Relaxed crystal structures

BaSrPdF6 (Aea2), relaxed in r2SCAN:
{"group": "Aea2", "cell": {"a": 5.98, "b": 5.986, "c": 16.951}, "sites": [["Ba", "4a", 0, 0, 0], ["Sr", "4a", 0, 0, 0.3238], ["Pd", "4a", 0, 0, 0.6678], ["F", "8b", 0.1622, 0.1617, 0.5837], ["F", "8b", 0.1651, 0.1647, 0.7509], ["F", "8b", 0.2477, 0.2569, 0.4066]]}

BaPdF6 (R-3m), relaxed in r2SCAN:
{"group": "R-3m", "cell": {"a": 7.476, "c": 7.178}, "sites": [["Ba", "3b", 0, 0, 0.5], ["Pd", "3a", 0, 0, 0], ["F", "18h", 0.1167, 0.8833, 0.164]]}

SnF4 (I41md), relaxed in r2SCAN:
{"group": "I4_1md", "cell": {"a": 6.777, "c": 5.824}, "sites": [["Sn", "4a", 0, 0, 0], ["F", "8b", 0, 0.1967, 0.2673], ["F", "8b", 0, 0.2319, 0.8182]]}

Pd(BF4)F3 (P3m1), relaxed in r2SCAN:
{"group": "P3m1", "cell": {"a": 5.376, "c": 4.623}, "sites": [["Pd", "1a", 0, 0, 0], ["B", "1b", "1/3", "2/3", 0.1206], ["F", "1b", "1/3", "2/3", 0.8348], ["F", "3d", 0.1903, 0.8097, 0.2423], ["F", "3d", 0.8362, 0.1638, 0.7786]]}
